Relaxed structures: P21/m Ta2Se3(10-1) on I4/mmm Ba2ZnN2(101)

4 cells of Ta2Se3(10-1) on 5 of Ba2ZnN2(101), with [1-21] along [1-5-1]; the film is strained by +4.6% and −0.7% in the plane and −1.4% along its normal. The learned potential PET-MAD placed the film on the substrate, for up to three pairs of terminations. DFT then relaxed up to 6 Å on each side of the interface, with the rest of the substrate held and the rest of the film rigid, and the same atoms of each slab alone.

The interface (60 Ba, 60 N, 48 Se, 32 Ta and 30 Zn atoms), relaxed in r2SCAN+rVV10:
230
Lattice="-10.3644 -6.7816 0 10.3644 -6.7816 0 0 0 48" pbc="T T F"
Ba 0.001 -11.076 6.804
Ba -6.218 -4.295 6.804
Ba -2.072 -4.295 6.804
Ba 2.074 -4.295 6.804
Ba 6.22 -4.295 6.804
N -4.145 -8.845 7.965
N 0.001 -8.845 7.965
N 4.147 -8.845 7.965
Zn -8.291 -7.046 7.987
Zn -4.145 -7.046 7.987
Zn 0 -7.046 7.987
Zn 4.146 -7.046 7.987
Zn 8.292 -7.046 7.987
N -2.072 -2.064 7.965
N 2.074 -2.064 7.965
N -2.074 -12.001 8.27
N 2.072 -12.001 8.27
N -4.146 -5.219 8.27
N -0.001 -5.219 8.27
N 4.145 -5.219 8.27
Ba -2.073 -9.565 9.491
Ba 2.073 -9.565 9.491
Ba -4.146 -2.784 9.491
Ba 0 -2.784 9.491
Ba 4.146 -2.784 9.491
Ba 0 -12.622 10.638
Ba -6.219 -5.84 10.638
Ba -2.073 -5.84 10.638
Ba 2.072 -5.84 10.638
Ba 6.218 -5.84 10.638
N -4.151 -10.265 11.569
N -0.005 -10.265 11.569
N 4.141 -10.265 11.569
N -2.078 -3.483 11.569
N 2.068 -3.483 11.569
Zn -4.146 -8.495 12.014
Zn 0 -8.495 12.014
Zn 4.146 -8.494 12.014
Zn -2.073 -1.713 12.014
Zn 2.073 -1.713 12.014
N -8.291 -6.757 12.572
N -4.146 -6.758 12.572
N 0 -6.758 12.572
N 4.146 -6.758 12.572
N 8.291 -6.757 12.572
Ba -2.073 -11.038 13.374
Ba 2.073 -11.038 13.374
Ba -4.146 -4.256 13.374
Ba 0 -4.256 13.374
Ba 4.146 -4.256 13.374
Ba -6.219 -7.218 14.601
Ba -2.073 -7.218 14.601
Ba 2.073 -7.218 14.601
Ba 6.219 -7.218 14.601
Ba 0 -0.437 14.601
N 0 -11.499 15.404
N -6.219 -4.717 15.404
N -2.073 -4.717 15.404
N 2.073 -4.717 15.404
N 6.219 -4.717 15.404
Zn -4.146 -9.762 15.961
Zn 0 -9.762 15.961
Zn 4.146 -9.762 15.961
Zn -2.073 -2.98 15.961
Zn 2.073 -2.98 15.961
N -8.291 -8.025 16.519
N -4.146 -8.025 16.519
N 0 -8.025 16.519
N 4.146 -8.025 16.519
N 8.291 -8.025 16.519
Ba -8.291 -5.524 17.322
Ba -4.146 -5.524 17.322
Ba 0 -5.524 17.322
Ba 4.146 -5.524 17.322
Ba 8.292 -5.524 17.322
Ba -6.219 -8.485 18.548
Ba -2.073 -8.485 18.548
Ba 2.073 -8.485 18.548
Ba 6.219 -8.485 18.548
Ba 0 -1.704 18.548
N 0 -12.766 19.351
N -6.219 -5.984 19.351
N -2.073 -5.984 19.351
N 2.073 -5.984 19.351
N 6.219 -5.984 19.351
Zn 0 -11.029 19.909
Zn -6.219 -4.247 19.909
Zn -2.073 -4.247 19.909
Zn 2.073 -4.247 19.909
Zn 6.219 -4.247 19.909
N -4.146 -9.292 20.466
N 0 -9.292 20.466
N 4.146 -9.292 20.466
N -2.073 -2.51 20.466
N 2.073 -2.51 20.466
Ba -8.291 -6.791 21.269
Ba -4.146 -6.791 21.269
Ba 0 -6.791 21.269
Ba 4.146 -6.791 21.269
Ba 8.292 -6.791 21.269
Ba -2.073 -9.753 22.495
Ba 2.073 -9.753 22.495
Ba -4.146 -2.971 22.495
Ba 0 -2.971 22.495
Ba 4.146 -2.971 22.495
N -6.219 -7.251 23.298
N -2.073 -7.251 23.298
N 2.073 -7.251 23.298
N 6.219 -7.251 23.298
N 0 -0.47 23.298
Zn 0 -12.296 23.856
Zn -6.219 -5.514 23.856
Zn -2.073 -5.514 23.856
Zn 2.073 -5.514 23.856
Zn 6.219 -5.514 23.856
N -4.155 -10.526 24.254
N 0.007 -10.526 24.267
N 4.143 -10.533 24.286
N 2.075 -3.755 24.281
N -2.067 -3.745 24.263
Ba -8.293 -8.12 25.282
Ba -4.15 -8.148 25.294
Ba -0.002 -8.131 25.257
Ba 4.155 -8.136 25.297
Ba -2.067 -1.379 25.306
Ba -2.079 -11.235 26.324
Ba 2.104 -11.156 26.433
Ba -4.146 -4.44 26.384
Ba 0.036 -4.431 26.367
Ba 4.113 -4.399 26.358
N -2.186 -8.87 27.496
N -6.233 -8.742 27.481
N 2.11 -8.713 27.529
N 0.042 -2.014 27.474
N 6.287 -8.881 27.57
N -2.044 -5.282 27.711
N 6.197 -5.288 27.667
N -0.003 -11.976 27.786
Zn -2.131 -7.062 27.815
Zn 6.262 -7.066 27.839
Zn 0.002 -0.205 27.825
Zn -6.205 -6.941 27.872
Zn 2.097 -6.909 27.899
N -6.209 -5.142 27.916
N 2.094 -5.106 27.953
Ba -0.073 -9.642 29.018
Ba -4.229 -9.866 29.063
Ba -1.956 -3.093 29.127
Ba 2.071 -2.809 29.085
Ba 4.236 -9.627 29.169
Se -3.11 -5.814 31.654
Se 7.261 -5.809 31.651
Se 0.226 -0.777 31.725
Se 0.249 -7.549 31.754
Se 0.167 -4.114 31.888
Se 0.169 -10.927 31.999
Se -3.19 -9.232 32.031
Se -3.321 -2.453 32.009
Se -6.37 -7.518 32.232
Se 3.988 -7.502 32.221
Se 3.968 -4.155 32.231
Se -6.404 -4.194 32.308
Ta 2.095 -9.216 32.737
Ta -8.297 -5.873 32.733
Ta 2.075 -5.839 32.696
Ta 2.092 -2.43 32.731
Ta -1.267 -6.057 33.415
Ta 9.092 -6.082 33.423
Ta -1.187 -2.195 33.412
Ta -1.124 -8.96 33.467
Ta -3.901 -7.274 33.621
Ta 6.445 -7.266 33.616
Ta -3.998 -4.447 33.646
Ta 6.377 -4.435 33.637
Ta -7.287 -7.55 34.744
Ta 3.085 -7.538 34.73
Ta 3.052 -4.16 34.737
Ta 3.044 -10.956 34.776
Se 1.115 -5.873 35.027
Se -1.922 -4.138 35.045
Se 1.118 -2.442 35.045
Se 1.105 -12.669 35.057
Se -1.927 -10.932 35.056
Se 1.14 -9.215 35.065
Se -5.252 -9.262 35.349
Se 8.311 -7.567 35.305
Se -2.039 -7.536 35.319
Se 5.103 -9.264 35.364
Se 5.081 -5.85 35.443
Se -5.283 -5.861 35.456
Se 2.91 -10.947 37.722
Se -7.455 -7.557 37.722
Se 2.909 -7.557 37.722
Se 2.909 -4.166 37.722
Se -0.352 -12.639 37.801
Se -0.352 -9.248 37.801
Se -0.352 -5.857 37.801
Se -0.352 -2.466 37.801
Se -3.413 -10.946 38.02
Se -3.413 -7.555 38.02
Se 6.951 -7.555 38.02
Se -3.413 -4.165 38.02
Ta -5.37 -9.251 38.32
Ta 4.994 -9.251 38.32
Ta -5.37 -5.86 38.32
Ta 4.994 -5.86 38.32
Ta 1.599 -9.257 39.424
Ta -8.765 -5.866 39.424
Ta 1.599 -5.866 39.424
Ta 1.599 -2.475 39.424
Ta -0.993 -10.944 39.581
Ta -0.993 -7.554 39.581
Ta -0.993 -4.163 39.581
Ta -0.993 -0.772 39.581
Ta -4.366 -7.554 40.336
Ta 5.998 -7.554 40.336
Ta -4.366 -4.163 40.336
Ta 5.998 -4.163 40.336
Se -6.244 -9.25 40.822
Se 4.12 -9.25 40.822
Se -6.244 -5.86 40.822
Se 4.12 -5.86 40.822
Se -2.421 -9.249 41.1
Se -2.421 -5.859 41.1
Se 7.943 -5.859 41.1
Se -2.421 -2.468 41.1
Se 0.96 -10.95 41.237
Se 0.96 -7.559 41.237
Se 0.96 -4.169 41.237
Se 0.96 -0.778 41.237

The strained slab of P21/m Ta2Se3(10-1) alone (48 Se and 32 Ta atoms), relaxed in r2SCAN+rVV10:
80
Lattice="-10.3644 -6.7816 0 10.3644 -6.7816 0 0 0 23.04" pbc="T T F"
Se -3.118 -5.856 6.695
Se 7.246 -5.856 6.696
Se 0.212 -7.568 6.836
Se 0.211 -0.786 6.838
Se 0.171 -10.938 6.937
Se 0.172 -4.156 6.937
Se -3.231 -9.275 6.988
Se -3.231 -2.493 6.987
Se -6.373 -7.55 7.314
Se 3.992 -7.55 7.314
Se -6.382 -4.201 7.323
Se 3.983 -4.201 7.323
Ta 2.09 -9.27 7.762
Ta -8.294 -5.874 7.774
Ta 2.07 -5.874 7.773
Ta 2.09 -2.489 7.762
Ta -1.292 -6.005 8.448
Ta 9.072 -6.003 8.449
Ta -1.2 -9.072 8.459
Ta -1.201 -2.292 8.46
Ta -3.878 -7.348 8.637
Ta 6.487 -7.349 8.637
Ta -3.97 -4.441 8.646
Ta 6.395 -4.441 8.646
Ta 3.085 -10.955 9.801
Ta -7.271 -7.572 9.791
Ta 3.094 -7.572 9.791
Ta 3.085 -4.174 9.801
Se 1.14 -12.666 10.103
Se -1.928 -10.937 10.123
Se 1.144 -9.25 10.091
Se 1.14 -5.885 10.103
Se -1.928 -4.157 10.123
Se 1.144 -2.469 10.092
Se -1.974 -7.567 10.317
Se 8.391 -7.567 10.317
Se -5.226 -9.282 10.393
Se 5.139 -9.282 10.393
Se -5.243 -5.885 10.472
Se 5.122 -5.886 10.472
Se -0.309 -12.666 12.832
Se 2.952 -10.974 12.754
Se -0.309 -9.275 12.832
Se -7.412 -7.584 12.754
Se 2.952 -7.584 12.754
Se -0.309 -5.884 12.832
Se 2.952 -4.193 12.754
Se -0.309 -2.493 12.832
Se -3.371 -10.973 13.051
Se -3.371 -7.582 13.051
Se 6.994 -7.582 13.051
Se -3.371 -4.191 13.051
Ta -5.328 -9.278 13.352
Ta 5.037 -9.278 13.352
Ta -5.328 -5.887 13.352
Ta 5.037 -5.887 13.352
Ta 1.642 -9.284 14.455
Ta -8.723 -5.893 14.455
Ta 1.642 -5.893 14.455
Ta 1.642 -2.502 14.455
Ta -0.95 -10.971 14.613
Ta -0.95 -7.581 14.613
Ta -0.95 -4.19 14.613
Ta -0.95 -0.799 14.613
Ta -4.324 -7.581 15.368
Ta 6.041 -7.581 15.368
Ta -4.324 -4.19 15.368
Ta 6.041 -4.19 15.368
Se -6.202 -9.277 15.853
Se 4.163 -9.277 15.853
Se -6.202 -5.887 15.853
Se 4.163 -5.886 15.853
Se -2.378 -9.276 16.132
Se -2.378 -5.885 16.132
Se 7.986 -5.885 16.132
Se -2.378 -2.495 16.132
Se 1.003 -10.977 16.269
Se 1.003 -7.586 16.269
Se 1.003 -4.196 16.269
Se 1.003 -0.805 16.269
